Relaxed point defects in SnCd14Se16 (Cm)

Each is one defect in a periodic cell, named by the atoms that it adds and removes. Nearby atoms may have rearranged, and its site needn't be the most stable one. Unless it was free, the lattice is the bulk crystal's, which may come from another functional.

One interstitial Cu atom (Cd28CuSe32Sn2), relaxed in r2SCAN with the lattice free:
63
Lattice="0 8.6324 0 8.6425 -4.3162 -0.0015 0.0126 0 -24.2827" pbc="T T T"
Sn 0.023 0.003 -24.24
Cd 8.57 0.003 -24.067
Se 2.22 0.003 -22.978
Se 6.238 0.003 -22.984
Se 2.237 4.319 -22.842
Se 6.515 4.319 -22.844
Cd 6.529 -1.987 -21.355
Cd 6.529 1.992 -21.355
Cd 2.143 2.138 -21.348
Cd 2.143 6.5 -21.348
Se 4.334 -2.153 -19.841
Se 8.651 -2.159 -19.779
Se 4.334 2.159 -19.841
Se 8.651 2.164 -19.779
Cd 4.324 0.003 -18.292
Cd 4.327 4.319 -18.302
Cd 0.032 4.319 -18.237
Cd 8.618 4.319 -18.233
Se 2.167 0.003 -16.735
Se 6.484 0.003 -16.738
Se 2.197 4.319 -16.708
Se 6.455 4.319 -16.701
Cd 6.37 -2.14 -15.178
Cd 2.293 2.15 -15.183
Cd 6.37 2.146 -15.178
Cd 2.293 6.488 -15.183
Se 0.01 2.217 -13.708
Se 0.01 6.421 -13.708
Se 4.329 -2.004 -13.536
Se 4.329 2.009 -13.536
Cd 4.281 4.319 -12.276
Sn 0.06 0.003 -12.142
Cu 4.32 0.003 -12.148
Cd 8.559 0.003 -12.03
Se 2.362 0.003 -10.725
Se 6.288 0.003 -10.728
Se 2.162 4.319 -10.639
Se 6.45 4.319 -10.623
Cd 6.458 -2.071 -9.118
Cd 2.174 2.143 -9.12
Cd 6.458 2.076 -9.118
Cd 2.174 6.495 -9.12
Se 8.638 -2.153 -7.608
Se 4.314 2.162 -7.559
Se 8.638 2.158 -7.608
Se 4.314 6.475 -7.559
Cd 8.618 4.319 -6.065
Cd 4.348 0.003 -6.008
Cd 0.016 4.319 -6.049
Cd 4.274 4.319 -6.007
Se 2.14 0.003 -4.54
Se 6.525 0.003 -4.48
Se 6.467 4.319 -4.516
Se 2.124 4.319 -4.436
Cd 6.287 -2.178 -2.958
Cd 6.287 2.184 -2.958
Cd 2.346 2.118 -2.948
Cd 2.346 6.52 -2.948
Se 8.633 -2.214 -1.474
Se 8.633 2.219 -1.474
Se 4.326 -1.916 -1.3
Se 4.326 1.921 -1.3
Cd 4.273 4.319 -0.366
